Relaxed surfaces of Zr2Hf2Co2In5 (P2/m)

Miller indices refer to the conventional cell with roughly a = 7.5 Å, b = 3.2 Å, c = 9.1 Å, beta = 95.6°. A slab's termination, or an adsorbate's site, needn't be the most stable one. Unless it was free, the lattice is the bulk crystal's, which may come from another functional.

A (10-1) slab (4 Co, 4 Hf, 10 In and 4 Zr atoms, net moment 0.9 μB), relaxed in r2SCAN:
22
Lattice="3.2439 0 0 0 11.2705 0 0 0 27.2705" pbc="T T F"
In 1.622 3.876 7.557
In 1.622 8.577 8.86
Zr 0 6.042 9.101
Hf 0 2.526 9.729
In 1.622 11.23 10.275
Co 1.622 4.367 10.383
Co 1.622 6.844 11.095
Hf 0 8.77 11.563
Zr 0 5.132 12.33
In 1.622 2.398 12.362
In 1.622 10.673 13.426
In 1.622 7.392 13.845
Zr 0 1.661 14.94
In 1.622 4.396 14.908
Hf 0 9.294 15.708
Co 1.622 11.22 16.176
Co 1.622 2.427 16.887
In 1.622 6.834 16.995
Hf 0 4.268 17.542
Zr 0 0.752 18.169
In 1.622 9.488 18.41
In 1.622 2.918 19.713

A (10-1) slab with N added as an adsorbate (8 Co, 8 Hf, 20 In, 1 N and 8 Zr atoms, net moment 0.6 μB), relaxed in r2SCAN with the first 22 atoms held:
45
Lattice="6.4878 0 0 0 11.2705 0 0 0 27.2705" pbc="T T F"
In 1.622 3.876 6.307
In 4.866 3.876 6.307
In 1.622 8.577 7.61
In 4.866 8.577 7.61
Zr 0 6.042 7.851
Zr 3.244 6.042 7.851
Hf 0 2.526 8.479
Hf 3.244 2.526 8.479
In 1.622 11.23 9.025
In 4.866 11.23 9.025
Co 1.622 4.367 9.133
Co 4.866 4.367 9.133
Co 1.622 6.844 9.845
Co 4.866 6.844 9.845
Hf 0 8.77 10.313
Hf 3.244 8.77 10.313
In 1.622 2.398 11.112
In 4.866 2.398 11.112
Zr 0 5.132 11.08
Zr 3.244 5.132 11.08
In 1.622 10.673 12.176
In 4.866 10.673 12.176
In 4.866 7.403 12.537
In 1.622 7.362 12.602
Zr 0.003 1.672 13.705
Zr 3.241 1.672 13.705
In 1.622 4.383 13.698
In 4.866 4.388 13.702
Hf 0.008 9.29 14.428
Hf 3.236 9.29 14.428
Co 1.622 11.205 14.917
Co 4.866 11.194 14.906
In 4.866 6.881 15.51
Co 4.866 2.388 15.628
Co 1.622 2.386 15.664
In 1.622 6.848 15.763
Hf 3.307 4.38 16.467
Hf 6.424 4.38 16.467
Zr 0 0.735 16.895
Zr 3.244 0.735 16.895
In 4.866 9.471 17.129
In 1.622 9.47 17.155
N 4.866 4.856 17.6
In 1.622 2.77 18.47
In 4.866 2.755 18.573
